Relaxed point defects in Ag2BeGeS4 (Pmn21)

Each is one defect in a periodic cell, named by the atoms that it adds and removes. Nearby atoms may have rearranged, and its site needn't be the most stable one. Unless it was free, the lattice is the bulk crystal's, which may come from another functional.

P in place of one S atom (Ag12Be6Ge6PS23, charge +1), relaxed in r2SCAN:
48
Lattice="0 7.0421 -6.3196 7.126 0 -6.3196 -7.126 -7.0421 -6.3196" pbc="T T T"
S 1.723 1.234 -16.629
Ag -1.818 -1.114 -15.709
P 0.635 2.607 -13.828
S -0.014 -4.504 -13.746
S 2.879 2.756 -13.713
S 1.908 -1.479 -13.357
S 5.195 5.719 -13.251
S -1.806 -1.311 -13.226
Ag -1.289 1.222 -12.772
Ge 0.015 -2.553 -12.72
Be -3.556 -2.496 -12.704
Be 3.436 4.672 -12.669
Ag 1.469 0.747 -12.376
S -3.504 -2.596 -10.572
S 3.522 4.468 -10.565
S 0.049 -2.688 -10.495
S -0.009 4.444 -10.435
S -1.77 1.375 -10.153
S -1.66 -5.744 -10.127
S 5.363 1.339 -10.058
S 1.66 1.347 -9.983
Be 0.095 -4.593 -9.71
Ge -3.668 2.487 -9.693
Ge -3.489 -4.554 -9.558
Be -0.077 2.557 -9.566
Ag -5.323 -1.144 -9.505
Ag -1.698 -1.054 -9.516
Ge 3.522 2.528 -9.521
Ag 1.779 -1.132 -9.354
Ag 1.788 5.994 -9.389
S -0.374 2.66 -7.438
S -3.301 -4.489 -7.307
S 3.497 2.679 -7.291
S -1.773 -1.442 -7.025
S 1.794 5.667 -6.916
S 1.844 -1.089 -6.841
Ag -5.254 -5.914 -6.516
Be -3.477 -2.588 -6.425
Ge 0.131 -2.456 -6.344
Ag 5.26 1.134 -6.307
Ag 1.522 1.418 -6.285
Ge -0.085 4.57 -6.328
Ag -1.447 0.85 -6.126
S -3.588 -2.571 -4.309
S -0.041 4.39 -4.112
S 1.748 1.364 -3.783
Be -0.012 2.509 -3.232
Ag -1.829 -1.118 -3.099

P in place of one S atom (Ag12Be6Ge6PS23, charge -1), relaxed in r2SCAN:
48
Lattice="0 7.0421 -6.3196 7.126 0 -6.3196 -7.126 -7.0421 -6.3196" pbc="T T T"
S 1.724 1.308 -16.434
Ag -1.793 -1.131 -15.772
S -0.001 -4.402 -13.794
S -0.01 2.551 -13.711
S 3.544 2.664 -13.643
S -1.836 -1.344 -13.304
S 1.86 -1.342 -13.302
S 5.296 5.724 -13.265
Be -3.528 -2.504 -12.75
Be 3.576 4.537 -12.745
Ge 0.013 -2.505 -12.57
Ag -1.822 1.072 -12.601
Ag 1.761 1.074 -12.602
S -3.591 -2.624 -10.623
S 3.559 4.434 -10.609
S 0.024 4.378 -10.472
P 0.006 -2.633 -10.353
S -1.73 -5.746 -10.115
S -1.739 1.317 -10.1
S 1.732 1.31 -10.098
S 5.404 1.328 -10.134
Ge -3.56 -4.549 -9.557
Ge -3.574 2.514 -9.56
Be -0.007 2.493 -9.599
Be -0.014 -4.547 -9.547
Ag -5.272 -1.113 -9.454
Ag -1.67 -1.139 -9.467
Ag 1.694 -1.146 -9.471
Ge 3.56 2.498 -9.543
Ag 1.807 5.931 -9.433
S -0.013 2.61 -7.454
S -3.564 -4.39 -7.328
S 3.556 2.647 -7.315
S -1.83 -1.334 -6.944
S 1.861 -1.329 -6.941
S 1.855 5.722 -6.943
Be -3.559 -2.499 -6.431
Ge 0.013 -2.519 -6.388
Ge 0.015 4.547 -6.383
Ag -5.429 -5.881 -6.3
Ag -1.796 1.123 -6.323
Ag 1.721 1.127 -6.307
Ag 5.41 1.162 -6.302
S -3.502 -2.596 -4.297
S 0.003 4.385 -4.162
S 1.715 1.316 -3.805
Be -0.004 2.507 -3.262
Ag -1.773 -1.105 -3.12

P in place of one S atom (Ag32Be16Ge16PS63, atomic moments summing to 0.6 μB), relaxed in r2SCAN:
128
Lattice="-14.2521 0 0 -7.126 0 12.6393 -7.126 14.0843 0" pbc="T T T"
Ag -8.897 1.123 0.028
Ag -5.367 1.127 0.026
Ag -16.011 8.168 0.025
Ag -12.502 8.17 0.023
Ag -8.901 8.17 0.014
Ag -5.369 8.171 0.017
S -10.696 4.429 2.043
S -3.538 4.429 2.044
S -17.811 11.475 2.041
S -10.676 11.477 2.042
S -14.242 4.379 2.125
S -7.12 4.377 2.177
S -14.245 11.422 2.167
S -7.119 11.419 2.175
S -15.97 1.291 2.477
S -12.524 1.288 2.478
S -8.85 1.319 2.54
S -5.393 1.319 2.541
S -19.652 8.354 2.528
S -15.967 8.351 2.532
S -12.529 8.352 2.531
S -8.845 8.357 2.525
Be -14.247 2.488 2.967
Ge -10.709 2.481 3.09
Be -7.123 2.496 3.068
Ge -3.534 2.481 3.092
Ge -17.81 9.532 3.1
Be -14.249 9.538 3.059
Ge -10.688 9.534 3.1
Be -7.123 9.533 3.063
Ag -16.014 5.904 3.205
Ag -12.461 5.906 3.204
Ag -8.924 5.918 3.169
Ag -5.306 5.914 3.17
Ag -19.571 12.955 3.2
Ag -16.044 12.957 3.18
Ag -12.439 12.956 3.181
Ag -8.907 12.958 3.205
P -14.25 2.602 5.124
S -7.131 2.598 5.21
S -21.381 9.645 5.202
S -14.257 9.671 5.197
S -17.695 2.635 5.336
S -10.814 2.642 5.334
S -17.823 9.712 5.329
S -10.685 9.712 5.329
S -19.526 5.703 5.68
S -8.976 5.704 5.679
S -16.096 5.756 5.712
S -12.407 5.76 5.713
S -23.22 12.769 5.705
S -19.535 12.769 5.702
S -16.099 12.785 5.694
S -12.406 12.787 5.694
Be -17.787 4.545 6.223
Be -10.713 4.55 6.225
Be -17.81 11.594 6.225
Be -10.691 11.594 6.227
Ag -15.762 1.142 6.317
Ag -12.74 1.14 6.319
Ag -8.958 1.162 6.319
Ag -5.317 1.164 6.317
Ge -7.125 4.545 6.262
Ge -14.25 4.553 6.274
Ag -8.898 8.149 6.334
Ag -19.619 8.151 6.332
Ag -16.022 8.187 6.345
Ag -12.499 8.194 6.342
Ge -21.376 11.587 6.261
Ge -14.251 11.609 6.261
S -17.796 4.428 8.355
S -10.694 4.43 8.357
S -17.809 11.479 8.361
S -10.677 11.48 8.363
S -14.246 4.4 8.517
S -7.12 4.385 8.487
S -21.37 11.417 8.488
S -14.247 11.424 8.489
S -19.65 1.315 8.832
S -15.966 1.318 8.847
S -12.531 1.316 8.849
S -8.847 1.318 8.83
S -23.096 8.361 8.84
S -19.654 8.359 8.84
S -15.973 8.362 8.852
S -12.525 8.361 8.852
Ge -17.811 2.489 9.415
Be -14.249 2.512 9.394
Ge -10.688 2.49 9.416
Be -7.123 2.496 9.362
Be -21.375 9.535 9.379
Ge -17.815 9.539 9.422
Be -14.249 9.539 9.382
Ge -10.685 9.539 9.423
Ag -19.549 5.921 9.475
Ag -16.048 5.929 9.509
Ag -12.44 5.927 9.511
Ag -8.935 5.923 9.478
Ag -23.156 12.968 9.495
Ag -19.572 12.962 9.495
Ag -16.041 12.97 9.495
Ag -12.441 12.964 9.495
S -21.38 2.622 11.491
S -14.255 2.609 11.533
S -21.38 9.66 11.517
S -14.256 9.655 11.52
S -17.811 2.671 11.642
S -10.695 2.671 11.643
S -17.823 9.711 11.649
S -24.937 9.708 11.651
S -23.227 5.738 11.987
S -19.529 5.739 11.985
S -16.094 5.728 12.017
S -12.41 5.73 12.019
S -26.663 12.766 12.003
S -23.221 12.774 12.004
S -19.536 12.776 12.004
S -16.093 12.765 12.003
Ge -21.378 4.567 12.545
Be -17.818 4.554 12.54
Be -10.684 4.553 12.541
Be -24.938 11.592 12.543
Be -17.815 11.593 12.543
Ag -19.62 1.125 12.61
Ag -8.892 1.122 12.609
Ge -14.252 4.55 12.587
Ge -21.377 11.599 12.578
Ge -14.251 11.593 12.584
